Relaxed structures from a DFT study of the reaction Si-Si + HF → Si-F + H-Si of one molecule with one Si-Si bond in hydrogenated amorphous silicon carbide (SiC:H) with 42% H (modelled as Si40C44H60)

They can include metastable forms, forms that only their symmetry keeps from distorting, and reference structures, such as a clean host or a free molecule. Many lattices were held, and may come from another functional. Learned potentials proposed many of the starting structures, and made any amorphous part.

A cell of the film after the reaction (44 C, 1 F, 61 H and 40 Si atoms), relaxed in r2SCAN+rVV10:
146
Lattice="11.2553 -0.079 0.1815 -0.0796 11.4437 -0.0946 0.1815 -0.0948 11.2771" pbc="T T T"
C 0.78 2.953 0.001
Si 0.449 6.76 -0.021
H 6.071 7.689 0.042
C 2.036 5.846 0.299
H 6.907 4.484 0.544
H 9.625 5.572 0.467
C 1.7 0.061 0.556
H 1.801 8.824 0.618
H 3.236 3.513 0.875
H 2.744 6.4 0.926
Si 1.897 4.139 0.955
H 4.375 9.984 0.956
C 9.416 2.972 1.148
H 5.516 3.561 1.085
Si 11.023 11.188 1.127
H 4.454 1.702 1.16
Si 7.659 2.321 1.213
Si 8.891 7.944 1.156
C 6.546 3.827 1.347
Si 10.978 1.993 1.497
C 10.754 7.594 1.522
C 8.062 9.646 1.561
H 0.026 8.555 1.711
H 7 9.379 1.672
H 9.381 3.861 1.797
H 6.875 6.668 1.903
H 8.317 5.649 1.97
C 7.945 6.664 2.127
Si 2.369 0.723 2.203
C 4.177 1.423 2.183
H 6.53 4.411 2.264
H 10.733 6.887 2.367
H 5.457 10.403 2.438
C 7.381 1.05 2.658
C 1.443 4.602 2.742
H 0.39 4.937 2.718
C 0.852 1.827 2.761
H 3.97 4.185 2.808
C 10.435 10.783 2.913
Si 8.497 10.93 2.911
Si 5.544 0.373 2.979
H 2.035 5.481 3.018
H 8.057 6.882 3.194
Si 4.264 2.868 3.415
H 8.516 3.438 3.584
H 2.121 10.046 3.708
C 2.02 11.136 3.704
H 9.675 8.139 3.758
Si 0.366 0.478 3.944
Si 1.409 3.142 3.876
Si 7.511 2.416 3.974
H 6.036 5.844 4.336
Si 10.121 9.458 4.258
C 5.827 3.081 4.366
H 6.942 8.194 4.544
C 2.964 2.419 4.674
C 5.025 0.295 4.815
C 8.597 10.403 4.763
Si 3.147 0.543 5.076
H 9.768 4.66 5.104
H 3.268 5.399 5.128
H 5.21 10.742 5.079
Si 5.701 4.719 5.252
H 0.857 8.603 5.274
Si 7.601 9.052 5.567
Si 5.835 1.746 5.708
C 7.785 1.808 5.712
Si 0.075 3.045 5.713
H 10.291 6.608 5.735
C 11.176 9.015 5.756
C 10.957 1.036 5.873
C 3.92 4.934 5.883
Si 9.09 0.446 6.04
C 9.868 4.119 6.051
H 0.193 9.992 6.139
Si 3.216 3.24 6.308
H 4.425 8.246 6.497
Si 8.257 3.401 6.633
H 6.223 10.909 6.602
H 3.976 5.643 6.712
C 6.8 4.696 6.774
H 10.145 4.869 6.8
Si 10.225 7.682 6.758
H 2.522 8.947 6.835
C 6.566 9.9 6.77
C 2.575 0.216 6.899
C 8.411 8.05 7.031
C 1.45 3.03 7.067
Si 1.021 1.172 7.232
C 4.77 2.32 7.154
H 2.806 7.09 7.44
Si 5.258 8.936 7.515
Si 7.314 6.438 7.659
C 8.791 -0.036 7.831
H 0.182 6.095 7.793
Si 2.663 10.046 7.809
Si 3.981 0.823 8.031
H 8.634 2.87 7.967
H 1.226 3.562 8.002
Si 7.887 9.771 8.039
Si 5.775 3.642 8.082
H 7.959 0.611 8.164
C 10.991 6.963 8.339
H 2.368 5.689 8.353
H 10.531 9.718 8.361
C 4.422 10.437 8.353
H 9.624 0.236 8.466
C 2.733 6.723 8.471
H 8.5 4.46 8.618
C 5.936 7.454 8.572
H 6.752 2.89 8.9
C 0.495 0.799 9.026
C 8.263 5.466 8.96
H 3.048 2.625 9.144
Si 4.465 6.486 9.247
Si 1.233 7.668 9.191
C 4.799 4.652 9.323
C 1.654 9.515 9.309
H 10.828 1.28 9.406
Si 11.313 10.375 9.439
H 3.821 4.186 9.473
C 3.315 1.655 9.588
H 10.071 2.989 9.622
Si 9.711 6.335 9.624
H 7.622 5.324 9.844
C 7.199 9.848 9.851
Si 5.395 10.545 9.962
Si 7.003 8.024 10.114
H 9.282 8.527 10.068
H 4.129 1.88 10.285
H 5.325 4.476 10.274
H 5.598 0.519 10.427
Si 1.707 1.335 10.449
C 8.805 7.665 10.534
H 2.663 5.694 10.586
H 4.357 6.896 10.657
Si 10.592 3.528 10.905
C 10.55 5.354 10.946
F 7.298 1.86 10.999
Si 2.469 9.834 11.018
C 10.38 10.152 11.018
H 4.481 8.578 11.088
H 10.651 9.111 11.224
C 4.32 9.658 11.188
Si 8.505 10.399 11.164
H 8.617 0.413 11.369

A cell of the film with the gas or its products, at a minimum along the reaction's path (44 C, 1 F, 61 H and 40 Si atoms), relaxed in r2SCAN+rVV10:
146
Lattice="11.4474 0.0899 0.2457 0.0923 10.924 -0.1013 0.2457 -0.1011 11.2469" pbc="T T T"
H 2.926 6.249 0.01
Si 8.519 6.376 0.143
Si 9.565 3.377 0.227
Si 3.068 0.956 0.332
C 1.932 2.472 0.254
H 6.274 9.417 0.415
H 2.827 9.467 0.446
C 3.38 5.406 0.547
C 2.169 10.348 0.486
H 5.393 0.538 1.042
Si 5.149 5.874 1.031
C 8.615 8.083 1.026
Si 10.475 8.665 1.046
C 10.594 2.053 1.125
H 7.343 2.736 1.108
C 9.48 5.044 1.071
H 10.485 5.437 1.275
H 4.873 7.297 1.292
H 2.888 5.4 1.534
H 11.283 7.485 1.463
Si 9.552 0.547 1.597
C 4.504 0.932 1.551
Si 0.757 2.479 1.776
H 5.353 3.674 1.854
H 4.764 1.899 1.983
H 9.02 4.851 2.054
Si 1.232 10.347 2.095
H 7.093 9.997 2.212
C 10.807 10.108 2.218
H 4.289 0.247 2.379
H 7.252 1.068 2.445
H 0.707 3.818 2.425
C 5.578 4.614 2.382
H 2.066 8.051 2.36
H 6.665 4.593 2.541
H 5.456 8.132 2.676
Si 7.722 8.759 2.709
C 1.329 1.132 2.949
C 8.254 1.142 2.881
H 6.456 6.716 2.851
H 8.478 2.211 2.982
C 2.148 8.958 2.974
H 3.208 9.246 2.979
H 2.386 1.318 3.186
C 6.274 7.71 3.262
H 10.737 7.905 3.598
H 8.61 6.191 3.685
H 3.34 5.115 3.792
H 0.813 1.19 3.911
Si 10.468 9.324 3.914
H 4.401 2.023 4.029
Si 4.699 4.541 4.035
H 1.886 8.706 3.998
H 7.871 3.545 4.111
H 0.794 6.861 4.137
H 10.584 4.386 4.184
C 8.659 9.398 4.252
Si 8.277 0.434 4.633
H 10.556 1.512 4.649
H 5.146 9.886 4.653
C 4.556 2.801 4.783
C 8.73 6.277 4.774
Si 5.558 7.385 4.969
H 4.149 7.88 5.047
C 0.404 6.531 5.098
C 7.694 3.522 5.192
Si 10.43 5.449 5.229
H 0.915 9.956 5.221
C 5.572 5.579 5.328
F 2.817 10.744 5.431
C 9.827 1.376 5.452
H 1.926 2.291 5.465
Si 8.424 7.973 5.527
Si 7.394 5.285 5.648
H 1.183 5.956 5.602
C 11.338 9.678 5.589
Si 6.148 2.532 5.721
C 6.744 0.741 5.836
H 2.684 5.202 5.831
Si 5.901 10 5.936
H 3.478 10.294 5.937
Si 3.169 2.767 6.114
Si 9.202 3.021 6.187
C 6.666 8.229 6.212
H 8.208 9.973 6.334
Si 11.342 8.021 6.508
C 3.062 4.554 6.623
Si 10.309 0.033 6.694
C 10.252 4.563 6.884
Si 4.816 5.008 6.976
C 9.569 7.744 7.038
C 8.738 10.41 7.166
H 0.845 2.764 7.378
C 5.75 3.387 7.402
H 4.28 8.916 7.42
Si 7.542 0.924 7.545
H 2.454 4.692 7.516
C 7.612 5.676 7.529
C 4.812 9.874 7.451
H 1.666 6.9 7.572
H 4.09 10.656 7.673
C 3.394 1.897 7.823
C 8.474 2.531 7.756
C 0.947 7.698 7.796
H 2.869 0.943 7.89
Si 9.365 6.049 7.852
Si 6.584 7.267 7.912
H 1.548 8.596 7.999
H 4.017 7.058 8.088
Si 11.45 3.921 8.206
Si 7.304 3.951 8.219
C 4.915 6.44 8.215
H 0.404 0.641 8.319
Si 8.883 8.982 8.267
H 2.755 2.567 8.425
H 0.836 4.969 8.394
C 10.816 0.407 8.454
Si 5.081 2.197 8.695
Si 9.689 1.843 8.965
Si 5.9 9.952 9.008
H 2.078 10.122 9.028
C 6.45 0.801 9.074
H 4.859 6.044 9.237
C 7.275 8.605 9.177
H 2.681 4.234 9.546
C 9.912 6.327 9.703
Si 11.572 7.397 9.701
Si 10.198 10.087 9.714
C 10.842 3.039 9.832
H 10.404 5.369 9.948
H 4.968 9.659 10.125
H 3.866 0.717 10.209
H 1.087 6.46 10.222
Si 7.961 1.165 10.323
H 6.608 6.371 10.28
Si 1.297 10.264 10.288
C 5.034 3.098 10.361
Si 6.784 3.949 10.443
Si 0.561 1.732 10.598
C 11.415 9.031 10.61
Si 3.312 3.761 10.807
H 5.231 2.289 11.076
C 6.907 5.712 11.108
Si 7.859 9.084 11.065
C 8.943 10.675 11.092
C 7.954 2.761 11.325

A cell of the film after the reaction (44 C, 1 F, 61 H and 40 Si atoms), relaxed in r2SCAN+rVV10:
146
Lattice="11.4474 0.0899 0.2457 0.0923 10.924 -0.1013 0.2457 -0.1011 11.2469" pbc="T T T"
Si 2.975 1.026 0.189
C 1.921 2.601 0.204
Si 9.535 3.416 0.18
H 6.35 9.501 0.35
C 3.402 5.471 0.474
C 2.234 10.333 0.462
H 3.126 9.751 0.753
H 5.312 0.635 0.919
C 10.622 2.099 1.046
C 9.458 5.074 1.022
Si 5.164 5.915 0.971
C 8.641 8.092 0.968
Si 10.512 8.623 1.015
H 7.33 2.74 1.053
H 10.466 5.465 1.219
H 4.909 7.343 1.229
C 4.412 1.02 1.42
H 2.887 5.462 1.448
Si 9.603 0.559 1.511
H 11.3 7.456 1.504
Si 0.765 2.532 1.739
H 4.654 1.993 1.85
H 5.384 3.71 1.771
H 8.998 4.898 2.007
Si 1.243 10.373 2.04
C 10.84 10.112 2.147
H 7.137 10.027 2.15
H 4.211 0.337 2.253
C 5.592 4.646 2.314
H 2.207 8.127 2.349
H 7.307 1.095 2.373
H 0.693 3.847 2.43
H 6.679 4.635 2.479
H 5.48 8.189 2.62
Si 7.752 8.785 2.652
C 8.309 1.156 2.813
H 6.463 6.759 2.774
C 1.342 1.163 2.883
H 8.542 2.223 2.917
C 2.177 9.027 2.98
H 2.397 1.357 3.121
H 3.215 9.375 3.073
C 6.293 7.748 3.2
H 8.603 6.224 3.605
H 10.758 7.935 3.557
H 3.34 5.091 3.718
H 0.82 1.224 3.842
H 4.454 2.024 3.949
Si 10.499 9.352 3.866
H 7.89 3.543 4.041
Si 4.711 4.546 3.963
H 0.777 6.872 4.024
H 1.861 8.722 3.974
H 10.553 4.392 4.101
C 8.691 9.422 4.197
Si 8.306 0.446 4.575
H 10.585 1.522 4.598
H 5.081 9.947 4.625
C 4.593 2.8 4.71
C 8.727 6.301 4.695
Si 5.566 7.404 4.902
C 0.405 6.534 4.989
H 4.156 7.89 4.97
C 7.714 3.534 5.122
Si 10.419 5.465 5.138
H 0.96 9.965 5.2
C 5.575 5.591 5.25
C 9.856 1.386 5.402
H 1.997 2.182 5.416
H 1.193 5.952 5.471
Si 8.425 7.997 5.461
Si 7.395 5.299 5.566
C 11.379 9.69 5.559
Si 6.181 2.538 5.658
C 6.775 0.748 5.779
H 2.686 5.182 5.759
Si 5.875 10.031 5.889
Si 3.218 2.748 6.051
Si 9.219 3.035 6.122
C 6.671 8.254 6.139
H 8.223 9.971 6.331
Si 11.346 7.996 6.44
C 3.076 4.534 6.546
Si 10.34 0.052 6.659
C 10.249 4.593 6.797
Si 4.83 5.018 6.904
C 9.57 7.756 6.962
C 8.778 10.425 7.141
H 0.817 2.777 7.324
C 5.772 3.396 7.335
H 4.317 8.943 7.35
H 2.469 4.658 7.443
C 7.6 5.688 7.44
C 4.857 9.891 7.427
Si 7.572 0.936 7.492
H 1.581 6.734 7.483
H 4.108 10.656 7.581
C 8.505 2.545 7.698
C 0.91 7.563 7.734
H 2.919 0.933 7.835
C 3.43 1.892 7.759
Si 9.34 6.062 7.761
Si 6.594 7.294 7.839
H 1.566 8.419 7.913
H 4.024 7.079 8.005
Si 11.437 3.967 8.117
C 4.921 6.459 8.137
Si 7.323 3.965 8.152
Si 8.947 8.991 8.235
H 0.47 0.64 8.258
H 2.777 2.563 8.346
H 0.857 4.985 8.299
C 10.875 0.434 8.413
Si 5.108 2.21 8.635
Si 9.732 1.868 8.914
F 2.221 9.99 8.931
C 6.489 0.821 9.027
Si 5.929 9.973 8.966
C 7.319 8.624 9.126
H 4.857 6.069 9.162
H 2.717 4.284 9.467
C 9.829 6.293 9.617
Si 11.502 7.251 9.631
Si 10.362 10.065 9.668
C 10.811 3.156 9.763
H 10.268 5.305 9.842
H 0.906 0.699 9.991
H 3.77 0.788 10.073
H 5.027 9.699 10.116
H 0.967 6.264 10.155
H 6.609 6.38 10.207
H 2.663 7.989 10.24
Si 8.012 1.171 10.263
C 5.046 3.126 10.293
Si 1.854 9.231 10.326
Si 6.793 3.962 10.378
Si 0.572 2.015 10.535
C 11.504 8.887 10.57
Si 3.344 3.834 10.738
H 5.229 2.321 11.013
C 6.903 5.727 11.042
Si 7.922 9.112 10.994
C 9.041 10.677 11.008
H 3.214 6.216 11.173
C 7.953 2.765 11.274
Si 8.743 6.29 11.323

A cell of the film with the gas or its products, at a minimum along the reaction's path (44 C, 1 F, 61 H and 40 Si atoms), relaxed in r2SCAN+rVV10:
146
Lattice="11.5108 0.0147 0.3365 0.017 11.3964 0.351 0.337 0.3487 11.2962" pbc="T T T"
C 2.858 0.803 0.302
H 7.387 1.279 0.407
H 0.63 6.613 0.39
Si 1.093 1.489 0.459
H 10.205 3.838 0.474
H 1.584 4.914 0.578
H 8.87 6.235 0.64
H 6.58 8.104 0.554
C 4.439 3.593 0.666
C 11.122 0.351 1.036
C 7.994 0.524 0.956
Si 10.289 8.123 0.997
H 5.328 10.166 1.129
H 3.597 4.081 1.162
Si 9.578 1.506 1.266
H 5.144 3.265 1.438
H 6.875 5.386 1.476
C 9.387 6.606 1.534
Si 1.642 8.95 1.727
H 10.143 5.842 1.776
C 1.032 2.538 2.026
H 1.794 3.331 2.072
H 1.889 5.736 2.207
C 5.229 10.526 2.16
Si 6.704 0.174 2.322
H 4.68 6.705 2.307
Si 3.552 11.452 2.275
H 6.663 8.462 2.411
H 6.183 1.559 2.548
H 11.568 3.038 2.489
H 7.757 4.288 2.519
C 7.146 5.202 2.525
C 11.194 8.936 2.472
H 9.617 2.014 2.67
Si 2.289 7.09 2.738
H 8.245 9.009 2.814
C 2.735 9.892 2.948
Si 10.999 10.718 2.901
Si 8.258 6.661 2.98
H 3.748 2.288 3.092
H 6.226 4.987 3.061
C 4.155 7.214 3.131
C 7.44 8.336 3.171
Si 4.402 9.137 3.234
C 3.332 1.294 3.296
H 9.619 10.9 3.401
Si 1.484 1.492 3.576
H 11.37 4.987 3.844
C 0.621 11.197 4.052
H 3.835 0.911 4.192
C 1.206 7.753 4.213
Si 10.845 8.122 4.242
H 4.088 4.816 4.33
H 1.862 5.114 4.31
C 7.274 11.03 4.397
C 9.357 6.671 4.497
Si 1.784 9.722 4.522
H 8.313 11.33 4.536
H 6.658 0.259 4.727
H 0.598 3.442 4.66
Si 4.487 6.207 4.724
H 8.524 3.735 4.798
Si 6.896 9.225 4.761
H 6.435 4.802 4.983
Si 10.433 5.269 4.975
C 5.047 9.28 4.974
H 9.768 0.462 5.107
C 1.215 2.643 5.083
H 9.988 2.787 5.061
H 2.202 3.112 5.215
Si 1.572 6.239 5.229
C 9.467 3.702 5.36
C 6.247 5.791 5.417
H 4.775 8.316 5.434
H 4.499 0.372 5.833
C 10.569 9.193 5.808
Si 10.99 11.071 5.796
Si 7.956 6.602 5.851
C 3.172 6.63 6.099
C 7.544 8.344 6.314
H 5.936 5.548 6.447
C 11.466 5.952 6.437
C 2.498 9.84 6.421
Si 4.378 10.297 6.383
H 8.25 11.509 6.552
Si 0.587 2.169 6.805
H 3.395 5.892 6.886
Si 9.051 9.181 6.933
Si 11.374 7.816 7.026
Si 2.304 8.069 7.044
C 11.531 0.384 7.091
Si 9.163 3.808 7.194
C 8.414 5.56 7.43
C 8.46 10.933 7.456
H 5.365 7.18 7.561
H 8.126 2.847 7.673
Si 0.251 4.957 7.657
H 1.706 4.663 7.787
H 7.407 5.261 7.777
Si 6.36 8.258 7.77
H 3.784 0.437 7.944
H 6.366 1.087 7.948
C 5.478 9.892 7.893
Si 1.516 10.816 7.882
C 10.802 3.378 8.043
C 9.986 8.11 8.266
H 4.468 3.106 8.446
Si 6.867 11.08 8.447
Si 9.964 11.435 8.446
C 2.839 0.343 8.497
Si 2.179 2.105 8.607
Si 8.854 6.752 8.816
H 4.843 9.866 8.789
C 2.693 7.813 8.853
H 2.529 6.742 9.047
H 3.76 7.993 9.038
C 3.644 3.144 9.173
H 11.458 5.828 9.163
H 3.353 4.192 9.303
C 7.304 7.688 9.322
C 0.632 10.091 9.432
Si 10.396 9.468 9.474
C 9.923 0.922 9.703
Si 10.685 2.641 9.802
H 6.617 6.97 9.803
C 0.914 2.049 9.946
H 9.328 5.987 10.003
Si 1.664 8.73 10.121
C 7.224 10.704 10.226
Si 11.571 0.335 10.447
H 4.779 10.963 10.473
H 5.614 1.828 10.56
H 11.492 6.962 10.584
Si 3.341 11.206 10.622
Si 7.681 8.945 10.671
Si 4.312 2.509 10.844
H 6.369 11.082 10.787
F 1.916 4.904 11.004
C 0.471 7.617 10.965
C 9.474 9.448 11.135
Si 8.776 11.271 11.076
H 8.912 3.712 11.256
C 2.741 9.581 11.337
C 9.946 3.358 11.367
H 5.283 4.7 11.351
H 3.671 9.003 11.504

A cell of the film with the gas or its products, at a minimum along the reaction's path (44 C, 1 F, 61 H and 40 Si atoms), relaxed in r2SCAN+rVV10:
146
Lattice="11.5108 0.0147 0.3365 0.017 11.3964 0.351 0.337 0.3487 11.2962" pbc="T T T"
C 2.875 0.772 0.274
H 7.39 1.256 0.393
Si 1.107 1.461 0.439
H 10.199 3.817 0.474
H 6.595 8.104 0.537
C 4.522 3.533 0.595
H 8.769 6.283 0.598
C 7.998 0.495 0.933
C 11.128 0.328 1.009
H 3.687 4.132 0.973
Si 10.302 8.073 0.953
H 5.324 10.072 1.107
Si 9.582 1.48 1.248
H 5.121 3.198 1.447
H 6.882 5.304 1.487
C 9.349 6.587 1.478
H 2.141 7.531 1.515
H 10.08 5.788 1.657
Si 1.613 8.97 1.736
C 1.057 2.527 1.984
H 1.8 3.339 1.998
H 2.681 5.42 2.002
H 0.079 3.007 2.108
C 5.226 10.44 2.137
Si 3.566 11.392 2.237
Si 6.698 0.109 2.288
F 0.612 6.13 2.292
H 4.598 6.636 2.338
H 6.609 8.34 2.417
C 11.221 8.895 2.43
H 6.153 1.485 2.508
H 7.791 4.227 2.529
C 7.171 5.134 2.532
H 9.631 1.974 2.656
H 8.182 8.959 2.744
Si 2.177 6.597 2.793
C 2.726 9.834 2.909
Si 11.007 10.687 2.869
Si 8.269 6.612 2.959
H 3.782 2.216 3.051
H 6.259 4.918 3.081
C 4.092 7.152 3.169
C 7.416 8.271 3.154
Si 4.372 9.044 3.226
C 3.345 1.232 3.262
H 9.621 10.813 3.364
Si 1.501 1.48 3.536
H 11.296 4.687 3.921
C 0.628 11.183 4.018
H 1.939 5.344 4.093
H 3.837 0.85 4.164
C 1.216 7.821 4.173
Si 10.857 8.084 4.208
H 4.087 4.766 4.393
C 7.277 10.98 4.363
C 9.382 6.619 4.468
Si 1.782 9.694 4.499
H 8.319 11.273 4.496
H 0.619 3.433 4.616
H 6.669 0.217 4.691
Si 4.495 6.172 4.732
Si 6.884 9.182 4.733
H 8.424 3.707 4.877
C 1.241 2.639 5.048
H 6.436 4.767 4.994
Si 10.398 5.173 4.977
C 5.036 9.247 4.959
H 9.769 0.445 5.066
H 9.881 2.734 5.099
H 2.228 3.111 5.183
Si 1.566 6.348 5.221
C 9.375 3.65 5.422
C 6.257 5.759 5.423
H 4.771 8.294 5.444
H 4.509 0.357 5.808
Si 7.97 6.574 5.835
C 10.56 9.179 5.771
Si 10.992 11.058 5.758
C 3.17 6.607 6.097
C 7.547 8.318 6.289
C 11.483 5.917 6.386
C 2.503 9.836 6.4
Si 4.385 10.283 6.36
H 5.955 5.522 6.457
H 8.248 11.502 6.519
Si 0.595 2.162 6.77
H 3.333 5.859 6.888
Si 9.047 9.174 6.898
Si 11.366 7.811 6.985
Si 2.316 8.072 7.032
C 11.535 0.378 7.053
Si 9.14 3.789 7.248
C 8.421 5.554 7.433
C 8.461 10.926 7.423
Si 0.269 4.941 7.622
H 5.368 7.163 7.552
Si 6.367 8.24 7.749
H 8.123 2.865 7.832
H 1.722 4.647 7.758
H 7.409 5.272 7.778
H 3.793 0.428 7.919
H 6.364 1.074 7.915
C 5.488 9.878 7.866
Si 1.522 10.813 7.852
C 10.814 3.369 8.029
C 9.989 8.104 8.232
Si 6.872 11.069 8.419
Si 9.967 11.43 8.412
C 2.848 0.339 8.472
H 4.397 3.313 8.474
Si 2.178 2.095 8.582
Si 8.862 6.752 8.803
C 2.717 7.83 8.836
H 4.857 9.857 8.765
H 2.588 6.755 9.032
H 3.779 8.044 9.008
H 11.477 5.822 9.121
C 3.583 3.183 9.201
C 7.31 7.681 9.306
H 3.189 4.181 9.436
Si 10.399 9.465 9.439
C 0.634 10.088 9.398
C 9.93 0.913 9.673
Si 10.694 2.629 9.785
H 6.627 6.961 9.789
C 0.922 2.036 9.928
H 9.353 5.997 9.989
Si 1.655 8.722 10.094
C 7.231 10.698 10.199
H 5.59 1.754 10.417
H 11.413 7.074 10.4
H 4.767 10.886 10.448
Si 7.69 8.939 10.649
Si 3.339 11.184 10.594
Si 4.332 2.464 10.8
H 6.379 11.076 10.764
Si 11.591 11.718 10.77
C 0.452 7.574 10.862
Si 8.786 11.258 11.046
C 9.488 9.437 11.103
H 8.914 3.687 11.238
H 5.49 4.546 11.284
C 2.703 9.582 11.33
C 9.95 3.337 11.353
H 0.902 6.781 11.469
H 3.639 9.017 11.506

A cell of the film after the reaction (44 C, 1 F, 61 H and 40 Si atoms), relaxed in r2SCAN+rVV10:
146
Lattice="11.5108 0.0147 0.3365 0.017 11.3964 0.351 0.337 0.3487 11.2962" pbc="T T T"
C 2.818 0.768 0.288
H 7.245 1.189 0.336
H 0.642 6.455 0.284
Si 1.026 1.465 0.451
H 6.592 8.034 0.535
C 4.162 3.702 0.597
H 8.874 6.155 0.616
H 3.239 4.271 0.739
C 7.913 0.5 0.899
C 10.957 0.424 1.009
Si 10.31 8.043 0.982
H 5.346 10.08 1.109
Si 9.441 1.556 1.2
H 6.854 5.352 1.457
C 9.395 6.529 1.507
H 2.043 7.647 1.51
H 1.162 10.712 1.506
H 4.6 3.501 1.58
Si 1.568 9.314 1.646
H 10.149 5.766 1.756
C 0.998 2.497 2.014
H 1.728 3.314 2.05
C 5.233 10.442 2.138
F 1.973 5.565 2.193
Si 6.681 0.124 2.296
H 4.684 6.592 2.328
Si 3.557 11.371 2.255
H 6.694 8.427 2.387
H 6.126 1.497 2.526
H 11.521 2.965 2.501
H 7.742 4.24 2.479
C 7.137 5.157 2.501
C 11.181 8.865 2.46
H 9.449 2.104 2.591
Si 2.348 7.017 2.821
H 8.277 8.955 2.805
Si 10.988 10.693 2.827
H 6.222 4.941 3.046
Si 8.267 6.604 2.954
C 2.793 9.762 2.974
H 3.748 2.201 3.067
C 4.19 7.131 3.15
C 7.463 8.287 3.153
Si 4.449 9.048 3.237
C 3.323 1.211 3.274
H 9.625 10.812 3.407
Si 1.475 1.432 3.539
H 11.393 4.936 3.836
C 0.626 11.133 4.011
H 3.81 0.834 4.181
C 1.228 7.688 4.168
Si 10.848 8.066 4.204
H 1.89 5.075 4.33
H 4.091 4.745 4.373
C 7.275 10.989 4.37
C 9.364 6.615 4.472
Si 1.788 9.658 4.509
H 8.31 11.306 4.496
H 0.625 3.397 4.628
H 6.653 0.211 4.701
H 8.536 3.693 4.741
Si 6.924 9.179 4.745
Si 4.505 6.133 4.756
Si 10.443 5.216 4.948
H 9.99 2.737 5.03
H 6.459 4.747 4.956
C 5.079 9.214 4.971
H 9.775 0.396 5.078
C 1.221 2.582 5.053
H 2.218 3.026 5.194
Si 1.579 6.189 5.249
C 9.467 3.654 5.322
C 6.267 5.723 5.417
H 4.825 8.249 5.439
H 4.515 0.31 5.81
Si 7.972 6.55 5.833
C 10.589 9.124 5.785
Si 10.999 11.006 5.758
C 3.182 6.583 6.114
C 7.563 8.29 6.297
H 5.972 5.45 6.443
C 11.463 5.912 6.423
C 2.503 9.791 6.407
Si 4.388 10.237 6.367
H 8.254 11.442 6.522
Si 0.575 2.111 6.77
H 3.396 5.853 6.912
Si 9.069 9.125 6.915
Si 11.377 7.771 7.018
Si 2.314 8.03 7.04
C 11.531 0.321 7.061
Si 9.152 3.756 7.151
C 8.432 5.513 7.411
C 8.465 10.871 7.429
H 5.387 7.118 7.539
H 8.108 2.802 7.627
Si 0.239 4.894 7.629
H 1.694 4.595 7.75
H 7.424 5.226 7.766
Si 6.376 8.2 7.753
H 3.765 0.438 7.905
H 6.376 1.024 7.935
C 5.482 9.831 7.879
Si 1.515 10.776 7.873
C 10.787 3.32 7.991
C 10.002 8.069 8.259
H 4.435 3.091 8.442
Si 6.875 11.015 8.426
Si 9.963 11.381 8.418
C 2.83 0.32 8.47
Si 2.147 2.072 8.585
Si 8.875 6.703 8.799
C 2.699 7.776 8.845
H 4.851 9.806 8.778
H 2.517 6.707 9.033
H 3.769 7.936 9.022
C 3.602 3.116 9.159
H 11.458 5.739 9.159
H 3.305 4.166 9.283
C 7.319 7.626 9.303
C 0.638 10.067 9.449
Si 10.407 9.429 9.472
C 9.892 0.885 9.661
Si 10.638 2.612 9.753
H 6.636 6.901 9.78
C 0.878 2.051 9.927
H 9.351 5.944 9.985
Si 1.692 8.702 10.126
C 7.23 10.628 10.2
Si 11.525 0.337 10.442
H 4.814 11.056 10.431
H 11.505 6.99 10.486
H 5.597 1.911 10.649
Si 3.364 11.191 10.585
Si 7.697 8.879 10.655
H 6.37 10.996 10.76
Si 4.244 2.513 10.858
C 0.502 7.554 10.934
H 8.791 3.7 11.074
C 9.484 9.392 11.129
Si 8.766 11.222 11.057
C 9.823 3.368 11.259
H 5.202 4.692 11.345
C 2.831 9.538 11.299
H 3.733 8.929 11.479
H 10.378 4.221 11.67
